Relaxed surfaces of La2ZnPdO6 (P21/c)

Miller indices refer to the conventional cell with roughly a = 5.6 Å, b = 5.8 Å, c = 9.7 Å, beta = 125.1°. A slab's termination, or an adsorbate's site, needn't be the most stable one. Unless it was free, the lattice is the bulk crystal's, which may come from another functional.

A (011) slab (12 La, 36 O, 6 Pd and 6 Zn atoms), relaxed in r2SCAN with the first 20 atoms held:
60
Lattice="5.5835 0 0 -0.0055 9.7157 0 0 0 28.6618" pbc="T T F"
Zn 2.794 1.718 12.417
Zn 0 6.576 12.417
O 1.145 2.711 13.187
La 2.739 4.818 13.361
O 2.327 0.031 13.495
O 1.649 6.983 13.606
O 4.396 7.829 13.561
O 5.116 5.011 13.666
La 5.533 0.257 13.775
O 3.982 2.395 13.972
Pd 0.003 3.362 14.716
Pd 2.792 8.22 14.716
O 1.607 4.328 15.459
La 0.056 6.467 15.656
O 0.473 1.713 15.766
O 3.934 9.456 15.825
O 3.262 6.693 15.937
O 1.187 8.611 15.871
La 2.85 1.905 16.07
O 4.443 4.012 16.245
Zn 0.018 3.413 8.17
Zn 2.505 8.12 8.267
O 1.287 9.492 8.307
O 2.082 6.375 8.578
O 1.769 3.564 8.736
O 4.402 4.692 8.715
O 5.073 1.822 9.043
La 2.771 1.521 9.107
O 4.009 8.737 9.248
La 5.426 6.674 9.278
Pd 2.726 4.924 9.89
Pd 0.011 0.077 10.004
O 1.481 1.047 10.956
O 1.073 5.302 11.086
O 3.837 6.141 11.132
O 0.486 8.11 11.098
O 3.177 3.352 11.168
La 5.557 3.176 11.268
O 4.311 0.707 11.528
La 2.852 8.32 11.632
Zn 5.579 0.177 17.055
Zn 2.752 4.986 17.085
O 1.152 6.038 17.734
O 2.222 3.265 17.983
O 1.661 0.519 18.117
O 4.362 1.408 18.144
La 2.754 8.141 18.111
O 5.128 8.315 18.231
La 5.474 3.511 18.609
O 3.926 5.665 18.573
Pd 2.702 1.786 19.309
Pd 0.004 6.641 19.299
O 1.532 7.578 20.078
La 5.551 9.654 20.238
O 3.226 0.22 20.312
O 1.015 2.039 20.264
O 3.675 3.176 20.307
O 0.553 5.067 20.34
La 2.867 5.389 20.637
O 4.38 7.312 20.673

A (010) slab (8 La, 24 O, 4 Pd and 4 Zn atoms), relaxed in r2SCAN:
40
Lattice="5.5835 0 0 -0.0055 7.9026 0 0 0 26.5259" pbc="T T F"
O 3.665 0.083 8.096
O 3.818 3.788 8.08
La 2.922 5.954 8.845
Zn 5.391 0.106 9.035
O 0.45 1.968 9.019
Pd 5.514 3.904 9.079
O 5.277 5.91 9.117
La 2.845 1.933 9.218
O 1.64 4.266 10.145
O 1.611 7.54 10.232
O 4.531 3.689 10.732
O 4.439 0.33 10.808
La 0.122 5.96 11.579
O 2.372 1.959 11.741
Zn 2.775 3.944 11.828
Pd 2.8 0.009 11.869
O 3.263 5.952 11.906
La 0.011 1.953 12.131
O 1.151 4.298 13.034
O 1.192 7.569 13.055
O 3.945 0.347 13.492
O 3.986 3.617 13.471
La 2.8 5.905 14.395
O 0.474 2 14.62
Pd 0.006 3.96 14.657
Zn 5.564 7.896 14.698
O 5.161 5.91 14.785
La 2.917 2.009 14.947
O 1.645 4.281 15.718
O 1.736 7.64 15.794
O 4.406 3.588 16.294
O 4.435 0.315 16.381
La 0.051 5.885 17.308
O 2.488 1.959 17.409
Pd 2.72 7.855 17.447
Zn 2.596 4.057 17.491
O 3.239 5.919 17.507
La 0.133 2.003 17.681
O 0.871 4.035 18.43
O 1.024 7.74 18.446

A (10-1) slab (8 La, 24 O, 4 Pd and 4 Zn atoms), relaxed in r2SCAN:
40
Lattice="5.6519 0 0 0 7.9026 0 0 0 26.389" pbc="T T F"
O 1.784 4.067 8.076
O 1.956 7.749 8.083
O 0.086 1.949 8.72
La 2.556 1.902 8.985
Pd 0.07 3.895 9.046
La 2.911 5.918 8.981
Zn 0.218 7.847 9.033
O 5.444 5.919 9.325
O 3.991 3.61 10.1
O 4.034 0.329 10.241
O 1.063 3.728 10.703
O 1.175 0.334 10.783
O 2.673 5.959 11.336
La 5.323 1.968 11.717
Zn 2.829 3.958 11.793
La 0.173 5.97 11.817
Pd 2.811 7.899 11.838
O 2.889 1.961 12.272
O 4.463 4.326 12.952
O 4.423 7.538 12.993
O 1.597 4.322 13.396
O 1.637 7.534 13.437
O 0.063 1.996 14.117
Zn 0.003 -0.001 14.596
Pd 5.637 3.961 14.551
La 2.999 5.89 14.572
La 2.497 1.989 14.672
O 5.499 5.901 15.053
O 4.001 3.623 15.606
O 3.889 0.229 15.686
O 1.208 3.628 16.148
O 1.165 0.347 16.289
O 2.618 5.941 17.064
Pd 2.896 0.062 17.343
La 5.382 2.055 17.403
Zn 3.044 4.013 17.356
La 0.085 5.942 17.408
O 2.912 2.009 17.669
O 4.782 4.111 18.306
O 4.61 7.792 18.313

A (100) slab (24 La, 72 O, 12 Pd and 12 Zn atoms), relaxed in r2SCAN with the first 44 atoms held:
120
Lattice="9.6728 0 0 0 11.3038 0 0 0 29.3248" pbc="T T F"
Zn 6.453 0 12.382
Zn 1.617 2.826 12.382
Zn 6.453 5.652 12.382
Zn 1.617 8.478 12.382
O 3.52 2.931 13.152
O 8.356 5.547 13.152
O 3.52 8.583 13.152
O 8.356 11.199 13.152
O 1.221 1.167 13.555
O 6.058 1.659 13.555
La 8.033 3.081 13.565
La 3.196 5.397 13.565
O 1.221 6.819 13.555
O 6.058 7.311 13.555
La 8.033 8.732 13.565
La 3.196 11.049 13.565
O 0.96 4.03 13.937
O 5.797 4.448 13.937
O 0.96 9.682 13.937
O 5.797 10.1 13.937
Pd 0.007 0 14.662
Pd 4.843 2.826 14.662
Pd 0.007 5.652 14.662
Pd 4.843 8.478 14.662
O 3.89 1.204 15.388
O 8.726 1.622 15.388
O 3.89 6.856 15.388
O 8.726 7.274 15.388
La 6.49 0.255 15.76
La 1.654 2.571 15.76
O 3.629 3.993 15.769
O 8.465 4.485 15.769
La 6.49 5.907 15.76
La 1.654 8.223 15.76
O 3.629 9.645 15.769
O 8.465 10.137 15.769
O 1.33 0.105 16.172
O 6.167 2.721 16.172
O 1.33 5.757 16.172
O 6.167 8.373 16.172
Zn 3.233 0 16.943
Zn 8.07 2.826 16.943
Zn 3.233 5.652 16.943
Zn 8.07 8.478 16.943
Zn 0.428 0.161 8.315
Zn 5.264 8.316 8.315
O 6.955 8.978 8.278
O 2.119 10.803 8.278
O 6.623 2.771 8.814
O 1.786 5.707 8.814
O 9.388 1.741 8.915
O 4.552 6.737 8.915
La 1.668 8.5 9.047
La 6.504 11.281 9.047
O 4.5 1.071 9.085
La 1.54 3.386 9.09
La 6.376 5.092 9.09
O 9.336 7.407 9.085
O 4.081 4.064 9.345
O 8.918 4.414 9.345
O 4.205 9.546 9.368
O 9.042 10.236 9.368
Pd 8.071 8.58 9.99
Pd 3.235 11.202 9.99
Pd 8.091 2.795 10.109
Pd 3.255 5.682 10.109
O 2.255 1.582 10.672
O 7.091 6.896 10.672
O 7.205 1.158 10.909
O 2.369 7.32 10.909
La 4.809 2.511 11.046
La 9.645 5.967 11.046
O 6.774 9.731 11.102
O 1.938 10.051 11.102
O 6.875 3.951 11.208
O 2.039 4.527 11.208
La 0.074 0.253 11.319
La 4.91 8.225 11.319
O 4.462 0.071 11.586
O 9.468 2.747 11.615
O 4.631 5.731 11.615
O 9.298 8.406 11.586
O 5.081 0.099 17.649
O 0.245 8.379 17.649
O 0.371 3.03 17.791
O 5.208 5.447 17.791
La 4.819 3.03 18.047
La 9.656 5.448 18.047
O 7.732 1.184 18.085
O 2.802 1.702 18.087
O 7.639 6.776 18.087
O 2.896 7.293 18.085
La 4.763 8.85 18.129
La 9.6 10.931 18.129
O 7.224 9.707 18.409
O 2.387 10.075 18.409
O 7.549 4.067 18.661
O 2.712 4.41 18.661
Pd 6.378 0.094 19.208
Pd 1.541 8.384 19.208
Pd 1.675 2.758 19.328
Pd 6.512 5.72 19.328
O 0.705 1.103 19.858
O 5.541 7.375 19.858
O 5.808 1.849 20.007
O 0.971 6.629 20.007
La 8.272 2.293 20.196
La 3.436 6.185 20.196
O 0.255 9.514 20.166
O 5.092 10.268 20.166
La 7.627 8.747 20.465
La 2.79 11.035 20.465
O 0.366 3.857 20.569
O 5.202 4.621 20.569
O 2.921 8.551 20.612
O 7.757 11.231 20.612
O 2.899 2.17 20.902
O 7.736 6.308 20.902
Zn 4.56 2.936 20.993
Zn 9.396 5.542 20.993

A (10-2) slab (12 La, 36 O, 6 Pd and 6 Zn atoms), relaxed in r2SCAN:
60
Lattice="5.6519 0 0 0 9.6792 0 0 0 29.3158" pbc="T T F"
O 4.862 2.142 8.419
Zn 3.034 1.995 8.46
O 4.066 7.595 8.699
La 3.036 5.402 8.828
O 1.796 3.272 8.944
O 1.27 7.474 9.123
La 5.601 9.489 9.141
O 5.294 5.042 9.247
O 2.504 0.345 9.314
Pd 0.011 3.24 9.981
Pd 2.813 8.179 10.11
O 0.202 1.424 10.893
O 2.918 6.327 10.914
La 0.148 6.445 11.145
O 4.023 3.515 11.177
O 4.483 8.634 11.183
La 2.521 1.664 11.441
O 1.048 4.034 11.547
O 1.605 8.736 11.645
Zn 2.787 4.839 12.331
Zn 5.64 0.018 12.449
O 4.463 5.792 13.113
O 3.983 0.977 13.204
La 5.356 3.248 13.441
O 1.597 6.066 13.491
La 3.032 8.005 13.458
O 1.167 1.288 13.566
O 2.895 3.473 13.878
O 5.484 8.313 13.933
Pd 5.627 6.438 14.619
Pd 2.801 1.626 14.696
O 0.069 4.591 15.437
O 2.658 9.43 15.383
O 3.993 6.775 15.75
O 4.423 1.997 15.824
La 0.206 0.059 15.858
La 2.53 4.816 15.875
O 1.157 7.086 16.112
O 1.637 2.272 16.202
Zn 2.814 8.046 16.867
Zn 5.613 3.225 16.985
O 4.431 9.006 17.671
O 3.874 4.03 17.768
La 5.347 6.4 17.875
O 1.197 4.548 18.138
O 1.657 9.109 18.133
La 2.974 1.619 18.17
O 0.092 1.737 18.401
O 3.028 6.64 18.423
Pd 5.639 9.564 19.206
Pd 2.837 4.824 19.335
O 5.33 7.718 20.002
O 2.468 3.021 20.069
O 4.096 0.59 20.192
La 2.775 8.254 20.175
O 4.622 4.792 20.372
La 0.21 2.662 20.488
O 1.24 0.468 20.617
O 2.036 5.922 20.897
Zn 0.208 6.068 20.856
